Relaxed structures: P63/mmc Ti(0001) on F-43m BN(111)B

3 cells of Ti(0001) on 4 of BN(111)B, with [01-10] along [10-1]; the film is strained by +0.6% and +0.6% in the plane and −0.3% along its normal. The learned potential PET-MAD placed the film on the substrate, for up to three pairs of terminations. DFT then relaxed up to 6 Å on each side of the interface, with the rest of the substrate held and the rest of the film rigid, and the same atoms of each slab alone.

The interface (36 B, 36 N and 15 Ti atoms), relaxed in r2SCAN+rVV10:
87
Lattice="5.1061 0 0 -2.5531 4.422 0 0 0 43.2" pbc="T T F"
B 0 0.06 7.566
B -1.224 2.182 7.566
B 1.224 2.182 7.564
N 2.553 2.948 7.702
N 1.231 0.765 7.75
N 3.876 0.764 7.754
N 0 2.897 7.752
B 1.286 0.733 9.316
B 3.82 0.733 9.317
B 0 2.959 9.318
B 2.553 2.949 9.412
N -0.001 1.474 9.878
N 2.552 1.474 9.852
N -1.277 3.686 9.852
N 1.275 3.685 9.852
B 0 1.474 11.426
B 2.553 1.474 11.426
B -1.276 3.685 11.426
B 1.276 3.685 11.426
N 0 0 11.947
N 2.553 0 11.947
N -1.277 2.211 11.947
N 1.276 2.211 11.947
B 0 0 13.51
B 2.553 0 13.51
B -1.277 2.211 13.51
B 1.276 2.211 13.51
N 1.277 0.737 14.031
N 3.83 0.737 14.031
N 0 2.948 14.031
N 2.553 2.948 14.031
B 1.277 0.737 15.595
B 3.83 0.737 15.595
B 0 2.948 15.595
B 2.553 2.948 15.595
N 0 1.474 16.116
N 2.553 1.474 16.116
N -1.276 3.685 16.116
N 1.276 3.685 16.116
B 0 1.474 17.679
B 2.553 1.474 17.679
B -1.276 3.685 17.679
B 1.276 3.685 17.679
N 0 0 18.2
N 2.553 0 18.2
N -1.277 2.211 18.2
N 1.276 2.211 18.2
B 0 0 19.764
B 2.553 0 19.764
B -1.277 2.211 19.764
B 1.276 2.211 19.764
N 1.277 0.737 20.285
N 3.83 0.737 20.285
N 0 2.948 20.285
N 2.553 2.948 20.285
B 1.277 0.736 21.853
B 3.83 0.737 21.853
B -0.001 2.948 21.853
B 2.554 2.949 21.853
N 0.002 1.474 22.367
N 2.551 1.476 22.367
N -1.276 3.685 22.366
N 1.277 3.683 22.367
B -0.012 1.465 23.944
B 2.566 1.468 23.944
B 1.277 3.699 23.944
B -1.277 3.685 23.952
N 2.556 0.003 24.445
N 5.104 0 24.449
N -1.275 2.209 24.446
N 1.276 2.211 24.459
B 1.267 2.207 25.974
Ti 5.089 0.023 26.52
Ti 3.782 2.196 26.509
Ti -0.012 4.387 26.505
Ti 1.263 2.205 28.091
Ti 3.847 0.736 28.892
Ti -1.268 3.699 28.903
Ti 0.443 0.744 31.029
Ti 2.996 2.218 31.029
Ti 0.443 3.692 31.029
Ti 3.846 0.74 33.378
Ti 1.293 2.213 33.378
Ti -1.26 3.688 33.378
Ti 0.439 0.738 35.542
Ti 2.993 2.212 35.542
Ti 0.439 3.686 35.542

The slab of F-43m BN(111)B alone (36 B and 36 N atoms), relaxed in r2SCAN+rVV10:
72
Lattice="5.1061 0 0 -2.5531 4.422 0 0 0 30.72" pbc="T T F"
B 0 0.06 6.606
B -1.224 2.182 6.606
B 1.224 2.182 6.604
N 2.553 2.948 6.742
N 1.231 0.765 6.79
N 3.876 0.764 6.794
N 0 2.897 6.792
B 1.286 0.733 8.357
B 3.82 0.733 8.357
B 0 2.959 8.358
B 2.553 2.949 8.452
N -0.001 1.474 8.918
N 2.552 1.474 8.892
N -1.277 3.686 8.893
N 1.275 3.685 8.893
B 0 1.474 10.466
B 2.553 1.474 10.466
B -1.276 3.685 10.466
B 1.276 3.685 10.466
N 0 0 10.987
N 2.553 0 10.987
N -1.277 2.211 10.987
N 1.276 2.211 10.987
B 0 0 12.55
B 2.553 0 12.55
B -1.277 2.211 12.55
B 1.276 2.211 12.55
N 1.277 0.737 13.071
N 3.83 0.737 13.071
N 0 2.948 13.071
N 2.553 2.948 13.071
B 1.277 0.737 14.635
B 3.83 0.737 14.635
B 0 2.948 14.635
B 2.553 2.948 14.635
N 0 1.474 15.156
N 2.553 1.474 15.156
N -1.276 3.685 15.156
N 1.276 3.685 15.156
B 0 1.474 16.719
B 2.553 1.474 16.719
B -1.276 3.685 16.719
B 1.276 3.685 16.719
N 0 0 17.24
N 2.553 0 17.24
N -1.277 2.211 17.24
N 1.276 2.211 17.24
B 0 0 18.804
B 2.553 0 18.804
B -1.277 2.211 18.804
B 1.276 2.211 18.804
N 1.277 0.737 19.325
N 3.83 0.737 19.325
N 0 2.948 19.325
N 2.553 2.948 19.325
B 1.277 0.737 20.875
B 3.829 0.729 20.893
B 0.007 2.952 20.893
B 2.546 2.952 20.893
N 0.003 1.472 21.384
N 2.549 1.472 21.384
N -1.276 3.689 21.384
N 1.276 3.685 21.48
B -0.086 1.523 22.922
B 2.639 1.524 22.922
B -1.277 3.586 22.922
B 1.276 3.685 23.208
N -1.277 2.211 23.424
N 0.065 0.038 23.542
N 2.488 0.038 23.541
N 1.276 2.136 23.541
B 1.276 0.737 24.053

The strained slab of P63/mmc Ti(0001) alone (15 Ti atoms), relaxed in r2SCAN+rVV10:
15
Lattice="5.1061 0 0 -2.5531 4.422 0 0 0 22.4" pbc="T T F"
Ti 0.421 0.731 6.724
Ti 2.969 2.209 6.724
Ti 0.417 3.679 6.713
Ti 3.819 0.727 8.858
Ti 1.266 2.21 8.863
Ti -1.279 3.68 8.864
Ti 0.417 0.729 11.207
Ti 2.97 2.203 11.207
Ti 0.417 3.677 11.207
Ti 3.82 0.724 13.556
Ti 1.267 2.198 13.556
Ti -1.286 3.672 13.556
Ti 0.413 0.723 15.719
Ti 2.966 2.197 15.719
Ti 0.413 3.671 15.719
